Relaxed structures: Pnma NiGe(001) on Pm-3m CuAu3(100)

5 cells of NiGe(001) on 6 of CuAu3(100), with [120] along [012]; the film is strained by +4.4% and +0.9% in the plane and −3.4% along its normal. The learned potential PET-MAD placed the film on the substrate, for up to three pairs of terminations. DFT then relaxed up to 6 Å on each side of the interface, with the rest of the substrate held and the rest of the film rigid, and the same atoms of each slab alone.

The interface (54 Au, 18 Cu, 40 Ge and 40 Ni atoms), relaxed in r2SCAN+rVV10:
152
Lattice="3.9988 7.9975 0 -7.9975 7.9975 0 0 0 34.56" pbc="T T F"
Au 0.001 1.996 6.549
Au -1.998 3.995 6.548
Au -3.998 5.995 6.549
Au 0.001 5.995 6.549
Au -5.997 7.994 6.548
Au -1.998 7.994 6.548
Au 2 7.994 6.548
Au -3.998 9.994 6.549
Au 0.001 9.994 6.549
Au -5.997 11.993 6.548
Au -1.999 11.993 6.548
Au -3.998 13.993 6.549
Cu 0 0.001 8.488
Cu -3.999 4 8.488
Cu 0 4 8.488
Au -2 5.996 8.53
Au 1.999 5.996 8.53
Cu -3.999 7.999 8.488
Cu 0 7.999 8.488
Au -5.998 9.995 8.53
Au -2 9.995 8.53
Au 1.999 9.995 8.53
Cu -3.999 11.997 8.488
Au -2 13.994 8.53
Au 0.001 1.999 10.519
Au -1.999 3.998 10.518
Au 2 3.998 10.518
Au -3.998 5.998 10.519
Au 0.001 5.998 10.519
Au -5.998 7.997 10.518
Au -1.999 7.997 10.518
Au 2 7.996 10.518
Au -3.998 9.997 10.519
Au 0.001 9.997 10.519
Au -1.999 11.995 10.518
Au -3.998 13.996 10.519
Cu -3.997 7.995 12.432
Au -2.006 2.04 12.533
Cu -3.957 4.05 12.542
Cu 0.01 4.001 12.534
Au -1.939 5.969 12.511
Cu 0.084 8 12.466
Au -6.049 9.934 12.539
Au -1.949 10.057 12.488
Au -2.087 14.022 12.522
Au 2.016 5.985 12.556
Cu 3.955 7.989 12.561
Cu -4.026 11.971 12.558
Au -1.813 8.038 14.328
Au -4.028 6.194 14.42
Au -3.963 9.831 14.41
Au 1.937 3.955 14.477
Au 1.989 8.008 14.495
Au -1.946 12.043 14.462
Au -0.098 1.974 14.616
Au -1.929 4.097 14.558
Au -6.176 7.895 14.604
Au 0.032 10.116 14.617
Au 0.074 5.985 14.739
Au -4.087 13.871 14.736
Cu -3.937 4.374 16.26
Cu 0.262 8.11 16.414
Au -5.944 9.948 16.394
Cu -3.546 11.49 16.355
Au -2.201 6.489 16.523
Cu 0.108 3.86 16.62
Cu 3.208 7.456 16.702
Au -2.157 2.357 16.796
Au -1.952 9.383 16.774
Cu -4.452 7.773 16.894
Au -2.218 13.848 16.866
Au -5.527 12.827 17.199
Ge 1.319 6.879 18.146
Ge -1.585 4.758 18.158
Ge -7.223 8.47 18.159
Ge -0.958 11.477 18.171
Ge -4.061 9.933 18.253
Ni -3.96 5.749 18.549
Ni -0.917 7.357 18.667
Ni -3.222 12.174 18.746
Ni 2.456 8.882 18.773
Ni -6.347 10.649 18.828
Ni -4.448 14.566 19.22
Ni -2.883 3.243 19.342
Ni 0.454 4.968 19.295
Ni -5.213 8.191 19.366
Ni -1.966 9.758 19.412
Ge -0.474 2.704 19.84
Ge -2.939 7.499 19.826
Ge 0.31 9.037 19.845
Ge -2.065 13.957 19.775
Ge -5.239 12.365 19.955
Ge -3.577 4.867 20.848
Ge -0.382 6.449 20.89
Ge 2.855 8.019 20.946
Ge -5.952 9.694 20.994
Ge -2.754 11.299 20.967
Ni -1.257 4.198 21.46
Ni 1.93 5.841 21.51
Ni -6.813 7.427 21.461
Ni -3.623 9.016 21.474
Ni -0.436 10.597 21.476
Ni -0.056 1.805 22.136
Ni -2.445 6.581 22.096
Ni 0.753 8.195 22.113
Ni -1.603 13.029 22.108
Ni -4.818 11.441 22.173
Ge -2.373 2.462 22.667
Ge 0.815 4.066 22.676
Ge -4.748 7.274 22.67
Ge -1.566 8.851 22.664
Ge -3.944 13.695 22.677
Ge -1.674 5.113 23.736
Ge 1.525 6.713 23.736
Ge -7.272 8.312 23.736
Ge -4.074 9.912 23.736
Ge -0.874 11.511 23.736
Ni -3.992 5.756 24.28
Ni -0.793 7.355 24.28
Ni 2.406 8.955 24.28
Ni -6.391 10.554 24.28
Ni -3.192 12.154 24.28
Ni -2.808 3.383 24.941
Ni 0.391 4.982 24.941
Ni -5.207 8.181 24.941
Ni -2.008 9.781 24.941
Ni -4.408 14.579 24.941
Ge -0.499 2.763 25.378
Ge -2.898 7.562 25.378
Ge 0.301 9.161 25.378
Ge -5.297 12.36 25.378
Ge -2.098 13.96 25.378
Ge -3.55 4.863 26.621
Ge -0.351 6.463 26.621
Ge 2.848 8.062 26.621
Ge -5.949 9.662 26.621
Ge -2.75 11.261 26.621
Ni -1.248 4.261 27.033
Ni 1.951 5.861 27.033
Ni -6.846 7.46 27.033
Ni -3.647 9.06 27.033
Ni -0.448 10.659 27.033
Ni -0.089 1.941 27.569
Ni -2.489 6.739 27.569
Ni 0.71 8.339 27.569
Ni -4.888 11.538 27.569
Ni -1.689 13.137 27.569
Ge -2.345 2.457 28.027
Ge 0.854 4.056 28.027
Ge -4.745 7.255 28.027
Ge -1.546 8.855 28.027
Ge -3.945 13.653 28.027

The strained slab of Pnma NiGe(001) alone (40 Ge and 40 Ni atoms), relaxed in r2SCAN+rVV10:
80
Lattice="3.9988 7.9975 0 -7.9975 7.9975 0 0 0 23.04" pbc="T T F"
Ge -1.666 5.074 6.669
Ge 1.528 6.685 6.665
Ge -7.267 8.277 6.667
Ge -4.066 9.876 6.67
Ge -0.874 11.49 6.662
Ni -3.938 5.628 7.197
Ni -0.748 7.221 7.196
Ni 2.458 8.824 7.197
Ni -6.343 10.421 7.197
Ni -3.148 12.021 7.197
Ni -2.797 3.332 7.734
Ni 0.412 4.937 7.735
Ni -5.19 8.132 7.736
Ni -1.984 9.738 7.733
Ni -4.392 14.529 7.734
Ge -0.486 2.719 8.088
Ge -2.884 7.52 8.091
Ge 0.316 9.109 8.092
Ge -5.285 12.311 8.093
Ge -2.084 13.91 8.088
Ge -3.542 4.823 9.367
Ge -0.342 6.423 9.367
Ge 2.857 8.021 9.367
Ge -5.941 9.621 9.368
Ge -2.741 11.222 9.367
Ni -1.23 4.191 9.789
Ni 1.97 5.79 9.791
Ni -6.827 7.389 9.789
Ni -3.628 8.991 9.79
Ni -0.429 10.588 9.79
Ni -0.045 1.826 10.444
Ni -2.443 6.625 10.444
Ni 0.756 8.224 10.444
Ni -4.842 11.423 10.444
Ni -1.643 13.023 10.445
Ge -2.37 2.478 10.996
Ge 0.828 4.077 10.995
Ge -4.769 7.277 10.995
Ge -1.57 8.876 10.995
Ge -3.97 13.675 10.995
Ge -1.683 5.119 12.063
Ge 1.516 6.719 12.063
Ge -7.281 8.318 12.063
Ge -4.082 9.918 12.063
Ge -0.883 11.517 12.063
Ni -4 5.762 12.606
Ni -0.802 7.361 12.606
Ni 2.397 8.961 12.606
Ni -6.4 10.56 12.606
Ni -3.201 12.16 12.606
Ni -2.816 3.389 13.268
Ni 0.382 4.988 13.268
Ni -5.216 8.187 13.268
Ni -2.017 9.787 13.268
Ni -4.416 14.585 13.268
Ge -0.507 2.769 13.705
Ge -2.906 7.568 13.705
Ge 0.293 9.167 13.705
Ge -5.306 12.366 13.705
Ge -2.107 13.966 13.705
Ge -3.558 4.869 14.948
Ge -0.359 6.469 14.948
Ge 2.84 8.068 14.948
Ge -5.958 9.668 14.948
Ge -2.759 11.267 14.948
Ni -1.256 4.268 15.36
Ni 1.943 5.867 15.36
Ni -6.855 7.467 15.36
Ni -3.655 9.066 15.36
Ni -0.457 10.666 15.36
Ni -0.098 1.947 15.895
Ni -2.497 6.745 15.895
Ni 0.702 8.345 15.895
Ni -4.896 11.544 15.895
Ni -1.697 13.144 15.895
Ge -2.354 2.463 16.353
Ge 0.845 4.062 16.353
Ge -4.753 7.261 16.353
Ge -1.554 8.861 16.353
Ge -3.953 13.66 16.353

The interface (54 Au, 18 Cu, 40 Ge and 40 Ni atoms), relaxed in r2SCAN+rVV10:
152
Lattice="3.9988 7.9975 0 -7.9975 7.9975 0 0 0 35.84" pbc="T T F"
Au -1.997 1.996 7.044
Au -5.996 5.995 7.044
Au -1.997 5.995 7.044
Au 2.002 5.995 7.044
Au -5.996 9.993 7.044
Au -1.997 9.993 7.044
Cu 0.001 0.001 7.273
Cu -3.998 4 7.273
Cu 0.001 4 7.273
Cu -3.998 7.999 7.273
Cu 0.001 7.999 7.273
Cu -3.998 11.998 7.273
Au -0.001 2 9.101
Au -2 4 9.103
Au 1.999 4 9.103
Au -4 5.999 9.101
Au -0.001 5.999 9.101
Au -5.999 7.998 9.103
Au -2 7.998 9.103
Au 1.999 7.998 9.103
Au -4 9.997 9.101
Au -0.001 9.997 9.101
Au -2 11.997 9.103
Au -4 13.996 9.101
Au -1.999 2 11.121
Cu -0.005 4.001 11.102
Au -5.998 5.999 11.121
Au -1.999 5.999 11.121
Au 2 5.999 11.121
Cu -4.003 8 11.102
Cu -0.005 8 11.102
Cu 3.994 8 11.102
Au -5.998 9.998 11.121
Au -1.999 9.998 11.121
Cu -4.003 11.998 11.102
Cu -0.005 11.998 11.102
Au -2.009 3.996 12.999
Au -5.97 8.014 13.042
Au -0.01 10.004 13.046
Au 0.022 5.972 13.114
Au -2.05 7.941 13.124
Au -5.994 11.982 13.103
Au 0.016 1.985 13.179
Au -4.046 5.959 13.236
Au 2.006 8.013 13.159
Au -3.985 9.986 13.181
Au -2.059 12.037 13.192
Au -4.033 14.036 13.153
Cu -0.067 7.928 14.884
Cu -4.158 12.013 14.932
Cu -3.964 7.945 15.047
Au -2.114 2.254 15.117
Cu 0.217 3.97 15.059
Au -1.767 9.961 15.138
Cu -0.095 12.002 15.111
Au -1.872 5.618 15.184
Au 1.912 6.053 15.306
Au -6.374 6.57 15.333
Au -6.021 9.772 15.286
Cu 3.63 8.222 15.356
Au -2.414 12.259 16.761
Au -4.103 5.974 16.878
Au -1.746 7.695 16.928
Au 1.391 8.345 16.966
Au -3.684 9.728 17.01
Au -0.109 2.341 17.076
Au -5.562 11.985 17.151
Au -2.547 3.664 17.529
Au -0.057 5.24 17.47
Au -4.302 14.52 17.56
Au -5.792 8.042 17.671
Au -0.778 10.088 17.927
Ge -2.385 5.996 18.88
Ge 0.128 0.827 19.046
Ge 0.897 7.195 19.095
Ge -4.774 10.493 19.129
Ge -1.57 12.296 19.137
Ni 1.784 9.607 19.384
Ni 0.907 3.236 19.458
Ni -3.938 12.729 19.504
Ni -4.662 6.434 19.575
Ni -1.323 8.053 19.587
Ni -3.375 4.147 20.092
Ni -0.394 5.562 20.142
Ni 2.953 7.154 20.186
Ni -2.623 10.435 20.16
Ni -5.834 8.757 20.258
Ge -1.156 3.335 20.635
Ge 1.989 4.958 20.63
Ge -3.476 8.203 20.619
Ge -0.238 9.86 20.638
Ge -2.773 14.515 20.637
Ge 2.186 8.739 21.694
Ge -6.638 10.339 21.727
Ge -4.192 5.562 21.764
Ge -1.006 7.141 21.762
Ge -3.418 11.917 21.753
Ni -1.887 4.886 22.265
Ni 1.3 6.469 22.275
Ni -7.494 8.059 22.272
Ni -4.284 9.671 22.277
Ni -1.057 11.314 22.262
Ni -0.699 2.474 22.911
Ni -3.073 7.305 22.93
Ni 0.136 8.885 22.914
Ni -5.497 12.073 22.914
Ni -2.288 13.674 22.916
Ge -3.004 3.149 23.477
Ge 0.174 4.736 23.47
Ge -5.419 7.936 23.456
Ge -2.196 9.558 23.455
Ge -4.623 14.332 23.465
Ge 0.072 0.985 24.529
Ge -2.327 5.783 24.529
Ge 0.872 7.382 24.529
Ge -4.726 10.582 24.529
Ge -1.527 12.181 24.529
Ni 0.954 3.227 25.072
Ni -4.645 6.426 25.072
Ni -1.446 8.025 25.072
Ni 1.753 9.625 25.072
Ni -3.845 12.824 25.072
Ni -3.461 4.053 25.734
Ni -0.262 5.652 25.734
Ni 2.937 7.251 25.734
Ni -5.86 8.851 25.734
Ni -2.661 10.45 25.734
Ge -1.151 3.433 26.171
Ge 2.048 5.033 26.171
Ge -3.55 8.232 26.171
Ge -0.351 9.831 26.171
Ge -2.751 14.63 26.171
Ge -4.203 5.533 27.414
Ge -1.004 7.132 27.414
Ge 2.195 8.732 27.414
Ge -6.602 10.331 27.414
Ge -3.403 11.931 27.414
Ni -1.9 4.931 27.826
Ni 1.299 6.531 27.826
Ni -7.499 8.13 27.826
Ni -4.3 9.73 27.826
Ni -1.101 11.329 27.826
Ni -0.742 2.611 28.361
Ni -3.141 7.409 28.361
Ni 0.058 9.009 28.361
Ni -5.54 12.208 28.361
Ni -2.341 13.807 28.361
Ge -2.998 3.127 28.819
Ge 0.201 4.726 28.819
Ge -5.397 7.925 28.819
Ge -2.198 9.525 28.819
Ge -4.598 14.323 28.819
